Relaxed structures from a DFT study of Ru on Al's site in Al2O3 (R-3c)

They can include metastable forms and reference structures, such as a clean host or a free molecule. Learned potentials proposed many of the starting structures, and made any amorphous part.

A periodic cell (Al75O114Ru, charge -4, net moment 1 μB), relaxed in HSE06:
190
Lattice="4.7596 10.9917 -4.3321 7.1393 -9.6178 -4.3321 -11.8989 -1.374 -4.3321" pbc="T T T"
Al -0.026 0 -10.967
Al -2.368 1.376 -10.622
Al 2.387 1.356 -10.624
Al 0.09 -2.651 -10.206
O -0.988 -1.262 -10.048
O 1.884 -2.977 -9.949
O 1.559 -0.059 -9.924
O -0.748 1.343 -9.871
O 4.05 -1.274 -9.756
O -3.344 0.022 -9.754
O 4.05 1.269 -9.766
O -3.109 2.863 -9.768
O -3.103 5.376 -9.766
O -3.112 -5.377 -9.737
O -0.909 -4.138 -9.734
O -3.129 -2.871 -9.74
O 6.219 -0.003 -9.748
O 1.664 2.854 -9.749
O -0.916 4.115 -9.749
Al 2.337 -1.437 -8.984
Al -4.773 -5.497 -8.904
Al 0.015 -5.528 -8.888
Al 7.151 -1.371 -8.9
Al -2.333 -1.32 -8.914
Al -0.002 2.641 -8.916
Al -4.746 2.745 -8.917
Al 4.763 2.751 -8.905
Al -2.39 6.867 -8.916
Al 2.394 -4.147 -8.478
Al -4.768 -8.266 -8.418
Al -2.407 -4.128 -8.429
O 0.528 -2.202 -8.425
Al -4.764 -0.013 -8.428
Al 4.783 0.012 -8.436
Al 9.548 0.012 -8.416
Al -2.34 4.107 -8.45
Al 2.363 4.119 -8.42
Al -4.788 8.241 -8.423
Ru 0.539 -0.311 -7.808
O -3.825 -9.617 -7.605
O -1.648 -8.361 -7.578
O -6.439 -8.311 -7.631
O -4.047 -6.764 -7.573
O 0.723 -6.826 -7.575
O -6.235 -5.493 -7.594
O -1.475 -5.523 -7.588
O 3.31 -5.509 -7.594
O 0.766 -4.392 -7.555
O -4.063 -4.259 -7.581
O 5.486 -4.226 -7.577
O -6.433 -2.645 -7.59
O 3.093 -2.63 -7.623
O 7.862 -2.635 -7.575
O -3.939 -1.409 -7.578
O 5.691 -1.378 -7.59
O -6.408 -0.107 -7.574
O 7.868 -0.111 -7.578
O -4.046 1.486 -7.585
O 5.524 1.513 -7.602
O 10.225 1.543 -7.642
O -6.211 2.74 -7.59
O -1.446 2.742 -7.597
O 3.344 2.79 -7.572
O 8.047 2.771 -7.586
O -4.002 3.983 -7.614
O 5.5 4.033 -7.586
O 0.734 4.084 -7.573
O -6.391 5.548 -7.63
O -1.636 5.599 -7.592
O 3.106 5.603 -7.586
O -3.791 6.85 -7.636
O 0.918 6.873 -7.585
O -6.404 8.107 -7.562
O -1.639 8.12 -7.581
O -3.985 9.727 -7.638
O -1.766 -2.682 -7.548
O -1.833 -0.168 -7.539
O 3.248 -0.019 -7.521
O 0.848 1.699 -7.501
Al -7.148 -6.869 -6.753
Al 2.38 -6.881 -6.752
Al -0.016 -2.762 -6.836
Al 4.737 -2.733 -6.753
Al -2.376 1.359 -6.767
Al -4.751 5.455 -6.849
Al -2.388 -6.885 -6.737
Al -4.802 -2.774 -6.743
Al 9.553 -2.705 -6.75
Al -7.132 1.378 -6.737
Al 2.466 1.425 -6.675
Al 7.153 1.384 -6.743
Al 0.008 5.523 -6.736
Al 4.758 5.519 -6.747
Al -2.38 9.599 -6.745
Al 2.381 -9.619 -6.259
Al -4.765 -5.516 -6.255
Al -0.001 -5.513 -6.255
Al 4.754 -5.492 -6.273
Al -7.155 -1.374 -6.258
Al -2.474 -1.4 -6.284
Al 7.143 -1.371 -6.253
Al 2.364 -1.293 -6.314
Al -4.746 2.72 -6.261
Al 0.051 2.807 -6.261
Al 4.792 2.783 -6.259
Al -2.385 6.843 -6.264
Al 2.393 6.887 -6.252
Al 7.131 6.879 -6.267
Al -9.518 2.765 -6.241
Al 0.084 -0.121 -5.563
O 1.434 -2.74 -5.455
O 3.987 -9.733 -5.389
O 1.65 -8.131 -5.42
O 6.411 -8.103 -5.419
O -0.923 -6.876 -5.415
O 3.833 -6.869 -5.436
O -3.11 -5.609 -5.421
O 1.655 -5.623 -5.412
O 6.401 -5.585 -5.426
O -5.509 -4.028 -5.425
O -0.735 -4.041 -5.427
O 4.01 -4.005 -5.435
O -8.055 -2.759 -5.431
O -3.357 -2.776 -5.407
O 6.203 -2.746 -5.418
O -10.248 -1.498 -5.421
O -5.516 -1.495 -5.402
O 4.023 -1.484 -5.425
O -7.874 0.12 -5.417
O -3.137 0.102 -5.387
O 6.387 0.115 -5.428
O -10.429 1.421 -5.371
O -5.685 1.357 -5.42
O -0.915 1.39 -5.449
O 3.902 1.449 -5.387
O -7.861 2.633 -5.41
O -3.095 2.612 -5.431
O 1.677 2.696 -5.356
O 6.416 2.651 -5.419
O -5.475 4.18 -5.425
O -0.707 4.242 -5.403
O 4.041 4.251 -5.409
O -3.228 5.43 -5.434
O 1.468 5.522 -5.397
O 6.235 5.482 -5.443
O 4.045 6.749 -5.437
O -0.726 6.759 -5.416
O 6.422 8.334 -5.391
O 1.62 8.358 -5.442
O 3.832 9.616 -5.414
O -0.903 -1.58 -5.322
O 1.826 0.2 -5.259
Al 4.772 -8.249 -4.598
Al -2.37 -4.12 -4.575
Al 2.349 -4.102 -4.591
Al -9.55 -0.016 -4.589
Al -4.76 -0.006 -4.559
Al 4.734 0.023 -4.577
Al -2.36 4.081 -4.579
Al 2.394 4.152 -4.545
Al 4.748 8.247 -4.477
Al 2.387 -6.86 -4.102
Al -4.762 -2.751 -4.092
Al -0.016 -2.688 -4.084
Al 4.74 -2.743 -4.109
Al -7.151 1.345 -4.093
Al -2.322 1.305 -4.081
Al 0.002 5.505 -4.08
Al 4.766 5.499 -4.105
Al 2.324 1.402 -3.987
O 3.238 8.186 -3.362
O 3.105 -5.371 -3.266
O 0.919 -4.117 -3.269
O 3.104 -2.86 -3.261
O -6.217 -0.015 -3.251
O -4.036 1.26 -3.252
O -1.645 2.863 -3.264
O -1.669 -2.884 -3.233
O -4.048 -1.271 -3.244
O 0.757 -1.318 -3.205
O -1.541 0.009 -3.15
O 3.327 0.017 -3.213
O 3.121 2.887 -3.216
O 0.924 4.154 -3.223
O 3.116 5.388 -3.238
O 0.769 1.348 -3.129
Al -2.379 -1.371 -2.384
Al 2.359 -1.374 -2.396
Al 0 2.759 -2.379
Al -0.01 -0.002 -2.096
